Relaxed point defects in Be2Sn2AsP3 (C2)

Each is one defect in a periodic cell, named by the atoms that it adds and removes. Nearby atoms may have rearranged, and its site needn't be the most stable one. Unless it was free, the lattice is the bulk crystal's, which may come from another functional.

In in place of one Be atom (As6Be11InP18Sn12, charge +1), relaxed in r2SCAN:
48
Lattice="-3.7053 8.189 -4.8905 3.7053 8.189 4.8905 4.8292 0 -9.7912" pbc="T T T"
In 1.758 8.214 -12.797
P 2.465 4.156 -11.27
P 2.561 9.779 -11.029
As 4.812 6.543 -9.787
Sn 2.92 2.863 -9.163
Sn 2.94 13.658 -9.212
Sn 2.995 8.242 -9.078
P 1.036 6.861 -8.311
Be 5.468 5.46 -7.899
Be -0.658 8.188 -7.896
Be 5.468 10.918 -7.887
P 3.629 4.428 -7.34
P 3.636 9.885 -7.307
P 3.383 15.185 -7.27
Be 1.785 5.462 -6.796
Be 1.777 10.911 -6.784
P 0.106 4.104 -6.382
P 6.207 6.854 -6.381
P 0.081 9.577 -6.374
Sn 4.188 2.845 -5.471
Sn 4.307 8.263 -5.517
Sn 4.235 13.668 -5.467
As 2.398 1.076 -4.892
As 2.473 6.55 -4.918
As 2.383 11.981 -4.874
Sn 0.559 2.795 -4.272
Sn 0.672 8.284 -4.303
Sn 0.559 13.725 -4.281
P -1.13 6.718 -3.504
P 4.73 4.131 -3.398
P 4.753 9.591 -3.428
Be 3.053 5.487 -3.003
Be 3.054 10.906 -2.997
P 1.234 4.417 -2.467
P 1.208 9.886 -2.45
P 1.214 15.338 -2.466
Be -0.6 5.404 -1.86
Be 5.382 8.211 -1.867
Be -0.577 10.993 -1.887
P 3.72 6.874 -1.457
Sn 1.919 2.853 -0.653
Sn 1.89 13.689 -0.697
Sn 1.802 8.265 -0.633
As -0.079 1.263 -0.249
As 0.043 12.035 0.017
P 2.323 9.59 1.432
P 2.343 4.142 1.468
Be 3.051 8.157 2.897

In in place of one Be atom (As6Be11InP18Sn12, atomic moments summing to 0.4 μB), relaxed in HSE06:
48
Lattice="-3.7053 8.189 -4.8905 3.7053 8.189 4.8905 4.8292 0 -9.7912" pbc="T T T"
In 1.757 8.207 -12.798
P 2.557 9.783 -11.036
As 4.802 6.54 -9.793
Sn 2.922 2.868 -9.159
Sn 2.928 13.649 -9.219
Sn 2.983 8.243 -9.07
P 1.026 6.862 -8.29
Be 5.467 5.472 -7.904
Be -0.66 8.189 -7.896
Be 5.465 10.909 -7.887
P 3.631 4.45 -7.341
P 3.635 9.888 -7.301
P 3.378 15.175 -7.274
Be 1.787 5.471 -6.79
Be 1.78 10.907 -6.782
P 0.113 4.11 -6.397
P 6.216 6.859 -6.4
P 0.09 9.57 -6.389
P 6.173 12.336 -6.396
Sn 4.18 2.85 -5.479
Sn 4.323 8.266 -5.513
Sn 4.246 13.666 -5.466
As 2.391 1.072 -4.889
As 2.484 6.544 -4.914
As 2.379 11.982 -4.877
Sn 0.541 2.795 -4.272
Sn 0.675 8.284 -4.304
Sn 0.552 13.735 -4.275
P -1.124 6.708 -3.499
P 4.728 4.12 -3.388
P 4.756 9.595 -3.409
Be 3.051 5.474 -3
Be 3.057 10.911 -3.001
P 1.234 4.41 -2.461
P 1.208 9.9 -2.451
P 1.216 15.359 -2.464
Be -0.598 5.391 -1.866
Be 5.383 8.205 -1.864
Be -0.581 10.996 -1.883
P 3.715 6.872 -1.47
Sn 1.893 13.691 -0.705
Sn 1.942 2.853 -0.647
Sn 1.798 8.263 -0.642
As -0.072 1.267 -0.251
As 0.047 12.028 0.02
P 2.313 9.577 1.44
P 2.337 4.15 1.489
Be 3.055 8.161 2.897

Al in place of one Be atom (AlAs6Be11P18Sn12, charge +1), loosely relaxed in r2SCAN:
48
Lattice="-3.7053 8.189 -4.8905 3.7053 8.189 4.8905 4.8292 0 -9.7912" pbc="T T T"
Al 1.761 8.204 -12.8
P 2.478 4.138 -11.263
P 2.521 9.684 -11.149
As 4.822 6.549 -9.789
Sn 2.945 2.837 -9.157
Sn 2.956 13.685 -9.202
Sn 2.984 8.245 -9.117
P 1.041 6.861 -8.313
Be 5.467 5.463 -7.898
Be -0.655 8.191 -7.893
Be 5.467 10.915 -7.891
P 3.626 4.427 -7.34
P 3.628 9.881 -7.328
P 3.508 15.261 -7.308
Be 1.778 5.463 -6.792
Be 1.78 10.917 -6.791
P 0.086 4.121 -6.372
P 6.197 6.86 -6.375
P 0.079 9.588 -6.372
Sn 4.214 2.829 -5.49
Sn 4.284 8.265 -5.516
Sn 4.258 13.689 -5.486
As 2.403 1.086 -4.89
As 2.441 6.55 -4.907
As 2.399 11.997 -4.887
Sn 0.555 2.799 -4.273
Sn 0.621 8.282 -4.294
Sn 0.561 13.728 -4.28
P -1.25 6.791 -3.464
P 4.745 4.134 -3.415
P 4.756 9.593 -3.428
Be 3.051 5.476 -3.002
Be 3.052 10.914 -2.999
P 1.216 4.421 -2.458
P 1.212 15.339 -2.459
P 1.208 9.879 -2.449
Be -0.621 5.429 -1.867
Be 5.43 8.209 -1.882
Be -0.6 10.959 -1.9
P 3.754 6.87 -1.47
Sn 1.863 13.701 -0.671
Sn 1.898 2.838 -0.641
Sn 1.835 8.264 -0.627
As -0.035 1.178 -0.123
As 0.019 12.015 0.007
P 2.343 4.142 1.467
P 2.332 9.589 1.455
Be 3.059 8.167 2.942

Al in place of one Be atom (AlAs6Be11P18Sn12, charge +1), loosely relaxed in HSE06:
48
Lattice="-3.7053 8.189 -4.8905 3.7053 8.189 4.8905 4.8292 0 -9.7912" pbc="T T T"
Al 1.76 8.207 -12.796
P 2.485 4.132 -11.259
P 2.524 9.691 -11.12
Sn 2.937 2.838 -9.15
Sn 2.961 13.683 -9.209
Sn 3.001 8.232 -9.104
P 1.041 6.864 -8.315
Be 5.47 5.462 -7.899
Be -0.658 8.193 -7.894
Be 5.468 10.913 -7.891
P 3.624 4.432 -7.342
P 3.626 9.884 -7.329
P 3.496 15.245 -7.301
Be 1.778 5.467 -6.791
Be 1.778 10.92 -6.79
P 0.091 4.121 -6.364
P 6.193 6.863 -6.376
P 0.078 9.588 -6.369
Sn 4.205 2.834 -5.499
Sn 4.277 8.262 -5.525
Sn 4.263 13.679 -5.48
As 2.398 1.089 -4.89
As 2.437 6.551 -4.904
As 2.396 12.001 -4.888
Sn 0.554 2.8 -4.266
Sn 0.63 8.287 -4.286
Sn 0.563 13.726 -4.278
P -1.239 6.779 -3.477
P 4.748 4.135 -3.419
P 4.748 9.59 -3.434
Be 3.053 5.475 -3.001
Be 3.054 10.922 -2.999
P 1.22 4.416 -2.458
P 1.208 15.339 -2.463
P 1.212 9.885 -2.445
Be -0.616 5.426 -1.868
Be 5.425 8.211 -1.881
Be -0.598 10.962 -1.896
P 3.752 6.868 -1.464
Sn 1.855 13.693 -0.683
Sn 1.901 2.841 -0.639
Sn 1.828 8.261 -0.634
As -0.04 1.197 -0.142
As 0.002 6.545 0
As 0.02 12.016 0.011
P 2.331 9.589 1.442
P 2.349 4.143 1.467
Be 3.055 8.17 2.935

Al in place of one Be atom (AlAs6Be11P18Sn12, atomic moments summing to 0.4 μB), relaxed in HSE06:
48
Lattice="-3.7053 8.189 -4.8905 3.7053 8.189 4.8905 4.8292 0 -9.7912" pbc="T T T"
Al 1.76 8.201 -12.798
P 2.481 4.134 -11.278
P 2.525 9.688 -11.154
As 4.819 6.544 -9.792
Sn 2.944 2.837 -9.152
Sn 2.95 13.682 -9.202
Sn 2.979 8.244 -9.108
P 1.035 6.861 -8.296
Be 5.467 5.467 -7.9
Be -0.657 8.191 -7.893
Be 5.466 10.911 -7.892
P 3.625 4.443 -7.341
P 3.629 9.889 -7.325
P 3.5 15.261 -7.308
Be 1.779 5.466 -6.789
Be 1.782 10.916 -6.79
P 0.092 4.121 -6.386
P 6.202 6.862 -6.39
P 0.085 9.585 -6.387
Sn 4.216 2.833 -5.499
Sn 4.292 8.267 -5.519
Sn 4.265 13.689 -5.489
As 2.4 1.082 -4.889
As 2.445 6.546 -4.906
As 2.398 11.993 -4.887
Sn 0.544 2.801 -4.269
Sn 0.619 8.283 -4.292
Sn 0.557 13.733 -4.275
P -1.246 6.781 -3.454
P 4.741 4.129 -3.401
P 4.754 9.592 -3.414
Be 3.05 5.471 -3.001
Be 3.053 10.914 -3
P 1.217 4.424 -2.456
P 1.213 15.352 -2.457
P 1.209 9.89 -2.448
Be -0.619 5.422 -1.869
Be 5.429 8.208 -1.879
Be -0.601 10.961 -1.9
P 3.754 6.868 -1.481
Sn 1.868 13.7 -0.676
Sn 1.908 2.838 -0.642
Sn 1.834 8.263 -0.634
As -0.034 1.178 -0.131
As 0.021 12.01 0.007
P 2.339 4.143 1.483
P 2.326 9.583 1.463
Be 3.06 8.167 2.94

Se in place of one P atom (As6Be12P17SeSn12, charge -1), relaxed in r2SCAN:
48
Lattice="-3.7053 8.189 -4.8905 3.7053 8.189 4.8905 4.8292 0 -9.7912" pbc="T T T"
Be 1.765 8.116 -13.015
Se 2.66 9.715 -11.797
P 2.488 4.131 -11.247
As 4.813 11.965 -9.806
As 4.598 6.692 -9.74
Sn 3.015 2.805 -9.152
Sn 2.995 13.717 -9.157
Sn 2.596 8.466 -9.099
P 1.081 12.311 -8.291
P 0.997 6.697 -8.171
Be 5.386 5.503 -7.92
Be 5.45 10.9 -7.861
Be -0.668 8.107 -7.84
P 3.653 9.863 -7.258
P 3.659 15.338 -7.326
P 3.676 4.308 -7.24
Be 1.817 5.336 -6.726
Be 1.821 10.929 -6.748
P 6.178 6.837 -6.364
P 0.084 9.58 -6.378
Sn 4.284 8.247 -5.493
Sn 4.285 13.72 -5.468
Sn 4.414 2.59 -5.404
As 2.424 6.531 -4.884
As 2.41 12.027 -4.876
As 2.411 1.024 -4.849
Sn 0.579 13.794 -4.35
Sn 0.563 8.25 -4.29
Sn 0.551 2.745 -4.237
P -1.352 6.795 -3.482
P 4.816 9.589 -3.415
Be 3.044 5.448 -3.001
Be 3.113 10.901 -3.013
P 1.274 9.884 -2.5
P 1.191 4.408 -2.44
P 1.173 15.309 -2.439
Be -0.48 11.09 -2.096
Be 5.494 8.204 -1.892
Be -0.657 5.487 -1.846
P 3.737 6.912 -1.524
P 3.796 12.245 -1.444
Sn 1.855 13.655 -0.665
Sn 1.855 2.79 -0.633
Sn 1.733 8.257 -0.623
As -0.038 1.077 -0.128
P 2.352 4.257 1.362
P 2.303 9.561 1.464
Be 3.022 8.163 2.939

Se in place of one P atom (As16Be32P47SeSn32, charge +1), relaxed in r2SCAN:
128
Lattice="4.8292 10.9186 -9.7912 -4.8292 10.9186 9.7912 14.6545 0 -4.9058" pbc="T T T"
P 18.259 9.86 -12.252
Be 16.42 10.918 -11.698
P 14.73 9.588 -11.26
Sn 12.799 10.987 -10.43
As 10.962 9.279 -9.791
As 17.048 11.997 -9.784
Sn 15.222 8.255 -9.175
Sn 9.105 10.982 -9.186
Sn 15.195 13.724 -9.166
P 13.29 6.863 -8.337
P 7.177 9.579 -8.341
P 13.281 12.313 -8.335
Be 5.436 10.846 -7.971
Be 11.583 8.191 -7.894
Be 11.585 13.654 -7.896
P 15.852 4.416 -7.355
P 15.848 9.869 -7.351
P 9.739 12.592 -7.357
P 9.737 7.14 -7.349
P 15.852 15.332 -7.348
Be 14.012 5.462 -6.796
Be 7.887 8.174 -6.8
Be 14.009 10.92 -6.79
Be 7.976 13.731 -6.815
Be 14.008 16.379 -6.792
P 12.316 4.133 -6.369
P 6.198 6.849 -6.362
P 12.318 9.583 -6.368
P 12.316 15.043 -6.367
Se 6.172 12.318 -6.314
Sn 10.382 5.521 -5.529
Sn 4.264 8.237 -5.531
Sn 10.406 10.994 -5.524
Sn 4.122 13.816 -5.467
Sn 10.401 16.456 -5.531
As 8.542 3.819 -4.893
As 2.417 6.546 -4.888
As 8.572 9.261 -4.915
As 8.552 14.753 -4.887
Sn 12.793 2.794 -4.288
Sn 6.687 5.518 -4.272
Sn 12.81 8.262 -4.275
Sn 12.815 13.716 -4.278
Sn 6.693 16.464 -4.278
Sn 12.799 19.164 -4.289
Sn 6.732 10.886 -4.129
P 10.869 1.399 -3.442
P 4.752 4.131 -3.437
P 10.877 6.863 -3.446
P 4.723 9.569 -3.424
P 10.878 12.326 -3.437
P 4.765 15.074 -3.401
P 10.871 17.78 -3.436
Be 9.167 2.732 -2.997
Be 3.049 5.46 -2.991
Be 9.17 8.183 -2.989
Be 3.038 10.927 -2.972
Be 9.175 13.652 -2.995
Be 3.038 16.397 -2.983
Be 9.167 19.114 -2.996
P 7.319 1.685 -2.455
P 13.439 4.433 -2.487
P 7.317 7.139 -2.453
P 13.437 9.876 -2.455
P 13.435 15.331 -2.455
P 7.323 12.614 -2.425
P 7.318 18.066 -2.448
Be 5.479 2.733 -1.897
Be 11.59 5.471 -1.896
Be 5.475 8.175 -1.88
Be 11.597 10.921 -1.896
Be 5.467 13.644 -1.874
Be 11.595 16.376 -1.898
Be 5.476 19.113 -1.894
P 3.785 1.399 -1.474
P 9.902 4.129 -1.473
P 3.776 6.856 -1.464
P 9.903 9.587 -1.472
P 3.776 12.317 -1.455
P 9.9 15.045 -1.468
P 3.784 17.78 -1.459
Sn 1.866 2.801 -0.638
Sn 7.973 5.527 -0.631
Sn 1.852 8.259 -0.623
Sn 7.982 10.978 -0.608
Sn 1.843 13.715 -0.62
Sn 7.976 16.448 -0.633
Sn 1.847 19.169 -0.64
As 0.009 1.104 -0.005
As 6.13 3.82 -0.002
As 0.005 6.555 0.001
As 6.124 9.281 0.004
As 0.005 12.006 0.008
As 6.131 14.745 0.004
As 0.007 17.465 0.008
Sn 4.287 5.535 0.62
Sn 10.388 8.256 0.617
Sn 4.272 10.986 0.633
Sn 10.4 13.716 0.617
Sn 4.269 16.443 0.626
P 2.344 4.147 1.449
P 8.458 6.862 1.458
P 2.336 9.595 1.462
P 8.462 12.33 1.462
P 2.339 15.05 1.464
Be 0.643 5.479 1.899
Be 6.753 8.193 1.902
Be 0.631 10.924 1.908
Be 6.75 13.653 1.901
Be 0.63 16.375 1.905
P 4.901 7.149 2.445
P 11.023 9.875 2.434
P 4.903 12.607 2.446
Be 3.062 8.199 3.004
Be 9.182 10.918 2.993
Be 3.059 13.649 3.006
P 1.366 6.868 3.427
P 7.487 9.592 3.424
P 1.367 12.318 3.431
Sn -0.56 8.267 4.27
Sn 5.551 10.983 4.258
Sn -0.561 13.714 4.267
As -2.405 6.557 4.902
As 3.711 9.282 4.9
As -2.405 12.011 4.9
Sn 1.858 10.988 5.516
P -0.073 9.596 6.358
Be -1.782 10.922 6.795

Se in place of one P atom (As6Be12P17SeSn12, charge -1), relaxed in HSE06:
48
Lattice="-3.7053 8.189 -4.8905 3.7053 8.189 4.8905 4.8292 0 -9.7912" pbc="T T T"
Be 1.764 8.123 -13.018
Se 2.649 9.721 -11.789
P 2.493 4.125 -11.243
As 4.599 6.69 -9.749
Sn 2.998 13.712 -9.153
Sn 3.012 2.811 -9.14
Sn 2.595 8.467 -9.077
P 1.083 12.313 -8.29
P 0.997 6.689 -8.176
Be 5.389 5.509 -7.921
Be 5.457 10.904 -7.873
Be -0.665 8.098 -7.841
P 3.656 9.884 -7.252
P 3.661 15.339 -7.325
P 3.684 4.31 -7.24
Be 1.82 5.334 -6.726
Be 1.813 10.931 -6.742
P 6.177 6.839 -6.354
P 0.083 9.573 -6.375
Sn 4.274 8.247 -5.498
Sn 4.284 13.709 -5.472
Sn 4.408 2.598 -5.406
As 2.424 6.532 -4.885
As 2.408 12.032 -4.873
As 2.412 1.021 -4.849
Sn 0.565 8.247 -4.29
Sn 0.579 13.79 -4.348
Sn 0.546 2.749 -4.237
P -1.352 6.804 -3.482
P 4.81 9.586 -3.425
Be 3.043 5.449 -3
Be 3.11 10.895 -3.014
P 1.27 9.883 -2.504
P 1.195 4.401 -2.435
P 1.172 15.308 -2.44
Be -0.486 11.086 -2.094
Be -0.656 5.483 -1.853
Be 5.494 8.204 -1.895
P 3.738 6.911 -1.518
P 3.798 12.242 -1.446
Sn 1.868 13.657 -0.664
Sn 1.867 2.787 -0.627
Sn 1.735 8.251 -0.631
As -0.041 1.081 -0.133
As -0.01 11.979 -0.023
P 2.351 4.26 1.366
P 2.299 9.556 1.451
Be 3.019 8.16 2.935

Se in place of one P atom (As6Be12P17SeSn12, atomic moments summing to 0.4 μB), relaxed in HSE06:
48
Lattice="-3.7053 8.189 -4.8905 3.7053 8.189 4.8905 4.8292 0 -9.7912" pbc="T T T"
Be 1.745 8.123 -12.878
P 2.492 4.13 -11.268
Se 2.483 9.607 -11.28
Sn 2.97 2.793 -9.174
Sn 2.981 13.722 -9.172
Sn 2.996 8.172 -9.035
P 1.024 6.83 -8.288
Be 5.478 5.464 -7.897
Be -0.654 8.188 -7.877
Be 5.473 10.915 -7.892
P 3.625 4.431 -7.372
P 3.629 9.891 -7.326
P 3.623 15.339 -7.347
Be 1.78 5.445 -6.778
Be 1.778 10.913 -6.779
P 0.081 4.121 -6.37
P 6.196 6.859 -6.377
P 0.079 9.588 -6.371
Sn 4.147 2.901 -5.457
Sn 4.282 8.262 -5.51
Sn 4.273 13.715 -5.527
As 2.403 1.071 -4.884
As 2.42 6.549 -4.896
As 2.416 12.011 -4.895
Sn 0.545 2.802 -4.262
Sn 0.565 8.263 -4.272
Sn 0.564 13.736 -4.287
P 4.765 4.159 -3.375
P -1.353 6.846 -3.431
P 4.759 9.597 -3.413
Be 3.044 5.476 -2.993
Be 3.061 10.925 -3.004
P 1.226 9.88 -2.456
P 1.209 15.339 -2.456
P 1.21 4.424 -2.446
Be -0.639 5.452 -1.906
Be 5.489 8.196 -1.909
Be -0.548 10.998 -1.932
P 3.784 6.876 -1.494
Sn 1.864 2.802 -0.633
Sn 1.87 8.274 -0.624
Sn 1.865 13.715 -0.647
As 0 1.094 -0.023
As 0.024 6.539 -0.021
As 0.013 12.011 0.007
P 2.348 4.143 1.459
P 2.336 9.584 1.486
Be 3.071 8.18 2.987

S in place of one P atom (As6Be12P17SSn12, charge -1), relaxed in r2SCAN:
48
Lattice="-3.7053 8.189 -4.8905 3.7053 8.189 4.8905 4.8292 0 -9.7912" pbc="T T T"
Be 1.775 8.25 -12.892
S 2.422 9.963 -11.822
P 2.475 4.145 -11.263
As 4.704 6.625 -9.767
As 4.816 11.982 -9.799
Sn 2.981 2.82 -9.177
Sn 2.684 8.365 -9.199
Sn 3.015 13.744 -9.145
P 1.102 12.3 -8.319
P 0.996 6.727 -8.157
Be 5.433 5.509 -7.926
Be 5.447 10.889 -7.873
Be -0.641 8.12 -7.831
P 3.616 4.429 -7.339
P 3.643 9.832 -7.305
P 3.673 15.371 -7.305
Be 1.821 10.899 -6.775
Be 1.764 5.378 -6.716
P 6.186 6.853 -6.353
P 0.078 9.589 -6.365
Sn 4.306 2.795 -5.544
Sn 4.277 8.271 -5.505
Sn 4.274 13.732 -5.445
As 2.489 1.054 -4.864
As 2.43 6.545 -4.875
As 2.405 12.019 -4.893
Sn 0.568 8.261 -4.28
Sn 0.584 13.786 -4.335
Sn 0.572 2.748 -4.238
P -1.366 6.869 -3.426
P 4.78 9.616 -3.405
Be 3.067 5.454 -2.999
Be 3.051 10.918 -2.992
P 1.197 9.894 -2.462
P 1.209 4.415 -2.448
P 1.192 15.327 -2.444
Be -0.608 11.039 -2.016
Be -0.641 5.479 -1.865
Be 5.513 8.221 -1.899
P 3.777 6.913 -1.517
P 3.773 12.264 -1.424
Sn 1.854 2.81 -0.625
Sn 1.775 8.245 -0.628
Sn 1.853 13.702 -0.624
As -0.038 1.094 -0.104
P 2.364 4.248 1.389
P 2.327 9.556 1.46
Be 3.04 8.159 2.95

S in place of one P atom (As6Be12P17SSn12, charge -3), relaxed in r2SCAN:
48
Lattice="-3.7053 8.189 -4.8905 3.7053 8.189 4.8905 4.8292 0 -9.7912" pbc="T T T"
Be 1.84 8.146 -13.009
S 2.876 9.542 -12.001
P 2.459 4.142 -11.236
As 4.701 6.629 -9.762
As 4.709 11.924 -9.821
Sn 2.652 8.436 -9.27
Sn 3.016 2.837 -9.119
Sn 2.932 13.725 -9.075
P 0.99 6.752 -8.135
Be 5.406 5.494 -7.914
Be 5.405 10.914 -7.859
Be -0.671 8.134 -7.836
P 3.653 4.364 -7.254
P 3.593 9.867 -7.298
P 3.694 15.399 -7.3
Be 1.798 5.357 -6.734
Be 1.776 10.965 -6.726
P 6.163 6.839 -6.338
P 0.068 9.59 -6.349
Sn 4.246 8.263 -5.52
Sn 4.652 2.682 -5.369
Sn 4.277 13.765 -5.43
As 2.414 6.528 -4.859
As 2.497 1.093 -4.841
As 2.42 12.036 -4.842
Sn 0.542 8.242 -4.261
Sn 0.563 13.792 -4.316
Sn 0.609 2.743 -4.235
P -1.361 6.745 -3.504
P 4.822 9.586 -3.425
P 4.691 4.247 -3.229
Be 3.143 10.893 -3.003
Be 3.018 5.534 -2.905
P 1.316 9.896 -2.503
P 1.179 4.43 -2.417
P 1.167 15.32 -2.424
Be -0.531 10.954 -2.126
Be -0.661 5.46 -1.856
Be 5.531 8.249 -1.84
P 3.75 6.979 -1.455
P 3.802 12.239 -1.445
Sn 1.816 13.597 -0.673
Sn 1.841 2.804 -0.61
Sn 1.76 8.3 -0.596
As -0.056 1.09 -0.116
P 2.35 4.23 1.414
P 2.298 9.613 1.485
Be 3 8.171 2.948

S in place of one P atom (As6Be12P17SSn12, charge -2, atomic moments summing to 0.6 μB), relaxed in r2SCAN:
48
Lattice="-3.7053 8.189 -4.8905 3.7053 8.189 4.8905 4.8292 0 -9.7912" pbc="T T T"
Be 1.835 8.171 -13.008
S 2.766 9.61 -11.911
P 2.471 4.152 -11.241
As 4.649 6.677 -9.762
As 4.734 11.95 -9.829
Sn 2.651 8.506 -9.216
Sn 3.012 2.832 -9.13
Sn 2.949 13.737 -9.113
P 1.015 6.772 -8.19
Be 5.387 5.502 -7.914
Be -0.675 8.137 -7.851
Be 5.42 10.931 -7.869
P 3.612 9.899 -7.283
P 3.68 15.398 -7.326
P 3.676 4.323 -7.229
Be 1.817 5.37 -6.747
Be 1.783 10.976 -6.736
P 6.165 6.854 -6.354
P 0.069 9.602 -6.369
Sn 4.257 8.277 -5.52
Sn 4.278 13.766 -5.467
Sn 4.546 2.604 -5.343
As 2.418 6.544 -4.884
As 2.419 12.05 -4.86
As 2.416 1.076 -4.846
Sn 0.551 8.253 -4.288
Sn 0.563 13.794 -4.33
Sn 0.565 2.771 -4.247
P -1.359 6.776 -3.509
P 4.805 9.6 -3.429
P 4.717 4.229 -3.296
Be 3.015 5.517 -2.952
Be 3.116 10.907 -3.01
P 1.28 9.895 -2.509
P 1.176 4.442 -2.436
P 1.165 15.328 -2.439
Be -0.563 10.972 -2.126
Be -0.665 5.487 -1.861
Be 5.503 8.237 -1.868
P 3.736 6.955 -1.484
P 3.787 12.265 -1.457
Sn 1.81 13.63 -0.678
Sn 1.84 2.816 -0.635
Sn 1.75 8.297 -0.613
As -0.048 1.101 -0.124
P 2.335 4.248 1.385
P 2.286 9.614 1.469
Be 3.004 8.184 2.938

S in place of one P atom (As6Be12P17SSn12, atomic moments summing to 0.5 μB), relaxed in r2SCAN:
48
Lattice="-3.7053 8.189 -4.8905 3.7053 8.189 4.8905 4.8292 0 -9.7912" pbc="T T T"
Be 1.767 8.236 -12.847
S 2.454 9.756 -11.443
P 2.476 4.15 -11.273
As 4.808 6.565 -9.801
Sn 2.959 2.813 -9.189
Sn 3.003 13.746 -9.169
Sn 2.88 8.235 -9.139
P 1.081 12.326 -8.322
P 0.998 6.778 -8.239
Be 5.466 5.488 -7.911
Be -0.653 8.165 -7.866
Be 5.46 10.914 -7.894
P 3.624 4.438 -7.377
P 3.632 9.865 -7.335
P 3.647 15.369 -7.336
Be 1.771 5.418 -6.753
Be 1.789 10.909 -6.799
P 6.188 6.869 -6.37
P 0.071 9.594 -6.375
P 0.063 4.111 -6.346
Sn 4.214 2.863 -5.532
Sn 4.268 8.274 -5.518
Sn 4.255 13.728 -5.501
As 2.45 1.075 -4.891
As 2.42 6.556 -4.894
As 2.398 12.016 -4.909
Sn 0.559 2.785 -4.26
Sn 0.563 8.269 -4.285
Sn 0.567 13.754 -4.304
P -1.368 6.876 -3.428
P 4.751 9.613 -3.417
Be 3.057 5.469 -3.007
Be 3.035 10.934 -3.004
P 1.21 4.427 -2.46
P 1.187 9.891 -2.458
P 1.196 15.341 -2.458
Be -0.633 10.991 -1.968
Be -0.641 5.471 -1.903
Be 5.494 8.21 -1.914
P 3.779 6.89 -1.501
Sn 1.85 2.813 -0.64
Sn 1.827 8.265 -0.63
Sn 1.846 13.723 -0.635
As -0.018 1.113 -0.041
As -0.007 11.999 -0.011
P 2.344 4.181 1.423
P 2.336 9.58 1.467
Be 3.058 8.184 2.977

S in place of one P atom (As16Be32P47SSn32, charge +1), relaxed in r2SCAN:
128
Lattice="4.8292 10.9186 -9.7912 -4.8292 10.9186 9.7912 14.6545 0 -4.9058" pbc="T T T"
Be 16.425 10.916 -11.697
P 14.732 9.59 -11.26
Sn 12.796 10.986 -10.43
As 10.962 9.276 -9.792
As 17.061 11.997 -9.789
Sn 15.223 8.255 -9.175
Sn 9.111 10.983 -9.183
Sn 15.202 13.725 -9.166
P 13.291 6.863 -8.337
P 7.176 9.596 -8.331
P 13.281 12.315 -8.336
Be 11.584 8.19 -7.895
Be 5.47 10.914 -7.895
Be 11.571 13.653 -7.891
P 15.853 4.419 -7.356
P 15.851 9.872 -7.353
P 9.737 7.141 -7.35
P 3.622 9.877 -7.336
P 9.713 12.594 -7.346
P 15.853 15.333 -7.346
Be 14.012 5.463 -6.796
Be 7.889 8.179 -6.803
Be 14.011 10.921 -6.792
Be 7.894 13.667 -6.792
Be 14.007 16.379 -6.791
P 12.316 4.134 -6.372
P 6.2 6.852 -6.363
P 12.321 9.583 -6.371
P 12.313 15.042 -6.366
S 6.159 12.319 -6.292
Sn 10.381 5.522 -5.53
Sn 4.262 8.235 -5.531
Sn 10.41 10.995 -5.527
Sn 4.165 13.783 -5.486
Sn 10.393 16.45 -5.531
As 8.543 3.819 -4.893
As 2.416 6.545 -4.888
As 8.566 9.271 -4.92
As 8.537 14.741 -4.894
Sn 12.794 2.793 -4.292
Sn 6.687 5.519 -4.274
Sn 12.81 8.264 -4.275
Sn 12.815 13.716 -4.277
Sn 6.694 16.467 -4.277
Sn 12.808 19.174 -4.28
Sn 6.723 10.915 -4.175
P 10.873 1.398 -3.442
P 4.754 4.131 -3.435
P 10.879 6.862 -3.447
P 4.732 9.579 -3.436
P 10.877 12.327 -3.437
P 4.769 15.063 -3.416
P 10.874 17.781 -3.438
Be 9.169 2.732 -2.997
Be 3.051 5.462 -2.991
Be 9.168 8.186 -2.989
Be 3.042 10.927 -2.975
Be 9.173 13.655 -2.999
Be 3.038 16.393 -2.988
Be 9.17 19.114 -2.996
P 7.32 1.686 -2.455
P 13.45 4.42 -2.484
P 7.319 7.137 -2.452
P 13.438 9.876 -2.455
P 13.436 15.331 -2.455
P 7.32 12.615 -2.438
P 7.319 18.067 -2.447
Be 5.479 2.731 -1.896
Be 11.595 5.464 -1.893
Be 5.479 8.179 -1.883
Be 11.597 10.921 -1.898
Be 5.468 13.644 -1.878
Be 11.594 16.376 -1.899
Be 5.475 19.112 -1.895
P 3.784 1.399 -1.47
P 9.902 4.129 -1.473
P 3.777 6.855 -1.459
P 9.904 9.587 -1.472
P 3.777 12.318 -1.456
P 9.899 15.045 -1.47
P 3.782 17.781 -1.458
Sn 1.86 2.801 -0.642
Sn 7.972 5.525 -0.627
Sn 1.852 8.26 -0.624
Sn 7.978 10.976 -0.614
Sn 1.844 13.715 -0.617
Sn 7.977 16.45 -0.633
Sn 1.845 19.176 -0.63
As 0.016 1.102 0.02
As 6.127 3.817 0
As 0.005 6.555 0.002
As 6.122 9.28 0.005
As 0.006 12.006 0.008
As 6.131 14.745 0.001
As 0.007 17.468 0.011
Sn 4.281 5.526 0.628
Sn 10.388 8.258 0.621
Sn 4.271 10.986 0.634
Sn 10.403 13.717 0.617
Sn 4.27 16.443 0.625
P 2.335 4.129 1.456
P 8.458 6.863 1.46
P 2.337 9.594 1.462
P 8.464 12.329 1.461
P 2.34 15.05 1.465
Be 0.646 5.475 1.897
Be 6.753 8.193 1.904
Be 0.632 10.925 1.908
Be 6.752 13.653 1.899
Be 0.631 16.376 1.906
P 4.9 7.146 2.446
P 11.024 9.877 2.438
P 4.904 12.608 2.446
Be 3.062 8.197 3.005
Be 9.186 10.92 3.004
Be 3.06 13.649 3.006
P 1.366 6.866 3.426
P 7.489 9.593 3.428
P 1.367 12.319 3.432
Sn -0.559 8.267 4.271
Sn 5.549 10.983 4.258
Sn -0.561 13.714 4.268
As -2.405 6.557 4.9
As 3.711 9.281 4.9
As -2.406 12.009 4.899
Sn 1.859 10.989 5.517
P -0.073 9.597 6.358
Be -1.781 10.924 6.797
